Relaxed structures: Fm-3m HoAs(100) on Fm-3m BaO(100)

8 cells of HoAs(100) on 9 of BaO(100), with [010] along [011]; the film is strained by +1.5% and +1.5% in the plane and −0.2% along its normal. The learned potential PET-MAD placed the film on the substrate, for up to three pairs of terminations. DFT then relaxed up to 6 Å on each side of the interface, with the rest of the substrate held and the rest of the film rigid, and the same atoms of each slab alone.

The interface (32 As, 63 Ba, 32 Ho and 63 O atoms), relaxed in r2SCAN+rVV10:
190
Lattice="11.702 0 0 0 11.702 0 0 0 43.2" pbc="T T F"
Ba -0.001 3.9 7.186
Ba 3.9 3.9 7.186
Ba 7.801 3.9 7.186
Ba -0.001 7.8 7.186
Ba 3.9 7.8 7.186
Ba 7.801 7.8 7.186
Ba -0.001 11.701 7.186
Ba 3.9 11.701 7.186
Ba 7.801 11.701 7.186
O 1.946 1.942 7.325
O 5.846 1.942 7.325
O 9.747 1.942 7.325
O 1.946 5.843 7.325
O 5.846 5.843 7.325
O 9.747 5.843 7.325
O 1.946 9.743 7.325
O 5.846 9.743 7.325
O 9.747 9.743 7.325
O 3.893 0.004 9.858
O 7.794 0.004 9.858
O 11.695 0.004 9.858
Ba 1.953 1.954 9.916
Ba 5.854 1.954 9.916
Ba 9.755 1.954 9.916
O 3.893 3.905 9.858
O 7.794 3.905 9.858
O 11.695 3.905 9.858
Ba 1.953 5.855 9.916
Ba 5.854 5.855 9.916
Ba 9.755 5.855 9.916
O 3.893 7.806 9.858
O 7.794 7.806 9.858
O 11.695 7.806 9.858
Ba 1.953 9.755 9.916
Ba 5.854 9.755 9.916
Ba 9.755 9.755 9.916
Ba 0 0 12.697
Ba 3.901 0 12.697
Ba 7.801 0 12.697
O 1.95 1.95 12.697
O 5.851 1.95 12.697
O 9.752 1.95 12.697
Ba 0 3.901 12.697
Ba 3.901 3.901 12.697
Ba 7.801 3.901 12.697
O 1.95 5.851 12.697
O 5.851 5.851 12.697
O 9.752 5.851 12.697
Ba 0 7.801 12.697
Ba 3.901 7.801 12.697
Ba 7.801 7.801 12.697
O 1.95 9.752 12.697
O 5.851 9.752 12.697
O 9.752 9.752 12.697
O 0 0 15.455
O 3.901 0 15.455
O 7.801 0 15.455
Ba 1.95 1.95 15.455
Ba 5.851 1.95 15.455
Ba 9.752 1.95 15.455
O 0 3.901 15.455
O 3.901 3.901 15.455
O 7.801 3.901 15.455
Ba 1.95 5.851 15.455
Ba 5.851 5.851 15.455
Ba 9.752 5.851 15.455
O 0 7.801 15.455
O 3.901 7.801 15.455
O 7.801 7.801 15.455
Ba 1.95 9.752 15.455
Ba 5.851 9.752 15.455
Ba 9.752 9.752 15.455
Ba 0 0 18.213
Ba 3.901 0 18.213
Ba 7.801 0 18.213
O 1.95 1.95 18.213
O 5.851 1.95 18.213
O 9.752 1.95 18.213
Ba 0 3.901 18.213
Ba 3.901 3.901 18.213
Ba 7.801 3.901 18.213
O 1.95 5.851 18.213
O 5.851 5.851 18.213
O 9.752 5.851 18.213
Ba 0 7.801 18.213
Ba 3.901 7.801 18.213
Ba 7.801 7.801 18.213
O 1.95 9.752 18.213
O 5.851 9.752 18.213
O 9.752 9.752 18.213
Ba 9.766 5.868 20.906
Ba 1.938 9.733 20.904
O 7.777 0.034 20.955
Ba 5.85 1.943 20.988
Ba 9.759 1.931 21.023
Ba 1.95 1.968 21.026
O 3.936 3.868 20.955
Ba 1.97 5.822 20.968
Ba 5.83 5.852 21.023
O 0 7.799 20.995
Ba 5.878 9.743 21.023
Ba 9.732 9.774 20.967
O 11.604 3.954 21.077
O 7.853 7.705 21.081
O 3.857 7.897 21.078
O 0.104 11.654 21.076
O 7.855 3.952 21.24
O 3.847 11.638 21.242
O 2.002 5.864 23.427
O 9.757 9.79 23.425
O 5.85 1.948 23.548
O 9.797 1.878 23.564
O 1.911 2.076 23.559
O 5.783 5.887 23.562
O 5.958 9.745 23.56
Ba 11.689 0.031 23.826
Ba 4.029 0.079 23.819
Ba 7.679 3.786 23.813
Ba 0.011 3.879 23.828
Ba 3.844 3.945 23.817
Ba 0.018 7.824 23.758
Ba 3.921 7.761 23.823
Ba 7.777 7.822 23.83
Ba 7.872 11.65 23.818
O 10.01 6.13 24.724
O 1.741 9.552 24.711
Ho 10.177 6.294 26.788
Ho 1.586 9.4 26.78
As 1.549 6.335 27.049
As 10.219 9.368 27.047
As 1.516 0.6 27.187
As 10.253 3.398 27.195
As 7.281 6.37 27.195
As 4.486 9.334 27.186
As 7.332 0.555 27.257
As 4.438 3.449 27.259
Ho 10.26 0.542 27.441
Ho 1.508 3.458 27.443
Ho 4.426 6.376 27.444
Ho 7.342 9.327 27.443
Ho 4.439 0.556 27.498
Ho 7.332 3.449 27.504
Ho 1.442 6.442 30.042
Ho 10.327 9.261 30.041
Ho 1.482 0.486 30.112
Ho 10.287 3.513 30.115
Ho 7.397 6.404 30.115
As 10.274 6.39 30.094
As 1.495 9.312 30.093
Ho 4.371 9.3 30.112
As 4.42 0.536 30.2
Ho 7.364 0.521 30.162
As 10.275 0.531 30.177
As 1.494 3.47 30.177
Ho 4.405 3.48 30.163
As 7.349 3.465 30.203
As 4.414 6.391 30.178
As 7.354 9.312 30.177
As 1.495 0.538 32.987
Ho 4.423 0.537 33.016
As 7.346 0.538 32.987
Ho 10.274 0.537 33.016
Ho 1.497 3.463 33.016
As 4.421 3.463 32.987
Ho 7.348 3.463 33.016
As 10.272 3.463 32.987
As 1.495 6.389 32.987
Ho 4.423 6.388 33.016
As 7.346 6.389 32.987
Ho 10.274 6.388 33.016
Ho 1.497 9.314 33.016
As 4.421 9.315 32.987
Ho 7.348 9.314 33.016
As 10.272 9.315 32.987
Ho 1.493 0.539 35.805
Ho 7.344 0.539 35.805
Ho 4.419 3.464 35.805
Ho 10.27 3.464 35.805
Ho 1.493 6.39 35.805
Ho 7.344 6.39 35.805
Ho 4.419 9.315 35.805
Ho 10.27 9.315 35.805
As 4.421 0.539 35.945
As 10.272 0.539 35.945
As 1.496 3.465 35.945
As 7.347 3.465 35.945
As 4.421 6.39 35.945
As 10.272 6.39 35.945
As 1.496 9.316 35.945
As 7.347 9.316 35.945

The strained slab of Fm-3m HoAs(100) alone (32 As and 32 Ho atoms), relaxed in r2SCAN+rVV10:
64
Lattice="11.702 0 0 0 11.702 0 0 0 22.4" pbc="T T F"
As 1.499 0.536 6.854
As 7.35 0.536 6.854
As 4.425 3.462 6.854
As 10.276 3.462 6.854
As 1.499 6.387 6.854
As 7.35 6.388 6.855
As 4.425 9.313 6.854
As 10.276 9.313 6.854
Ho 4.424 0.536 7.017
Ho 10.275 0.536 7.017
Ho 1.499 3.462 7.017
Ho 7.35 3.462 7.017
Ho 4.424 6.387 7.017
Ho 10.275 6.387 7.017
Ho 1.499 9.313 7.017
Ho 7.349 9.313 7.017
Ho 1.5 0.535 9.758
As 4.425 0.535 9.802
Ho 7.351 0.535 9.759
As 10.276 0.535 9.802
As 1.499 3.461 9.802
Ho 4.425 3.46 9.759
As 7.35 3.461 9.802
Ho 10.276 3.46 9.758
Ho 1.5 6.386 9.758
As 4.425 6.386 9.802
Ho 7.35 6.386 9.759
As 10.276 6.386 9.802
As 1.499 9.312 9.802
Ho 4.425 9.311 9.759
As 7.35 9.312 9.802
Ho 10.276 9.311 9.758
As 1.499 0.533 12.634
As 7.35 0.533 12.634
As 4.425 3.458 12.634
As 10.276 3.458 12.634
As 1.499 6.384 12.634
As 7.35 6.384 12.634
As 4.425 9.309 12.634
As 10.276 9.309 12.634
Ho 4.426 0.532 12.663
Ho 10.277 0.532 12.663
Ho 1.501 3.458 12.663
Ho 7.352 3.458 12.663
Ho 4.426 6.383 12.663
Ho 10.277 6.383 12.663
Ho 1.501 9.309 12.663
Ho 7.352 9.309 12.663
Ho 1.497 0.534 15.452
Ho 7.348 0.534 15.452
Ho 4.423 3.459 15.452
Ho 10.274 3.459 15.452
Ho 1.497 6.385 15.452
Ho 7.348 6.385 15.452
Ho 4.423 9.31 15.452
Ho 10.274 9.31 15.452
As 4.425 0.534 15.592
As 10.276 0.534 15.592
As 1.5 3.459 15.592
As 7.351 3.459 15.592
As 4.425 6.385 15.592
As 10.276 6.385 15.592
As 1.5 9.31 15.592
As 7.351 9.31 15.592
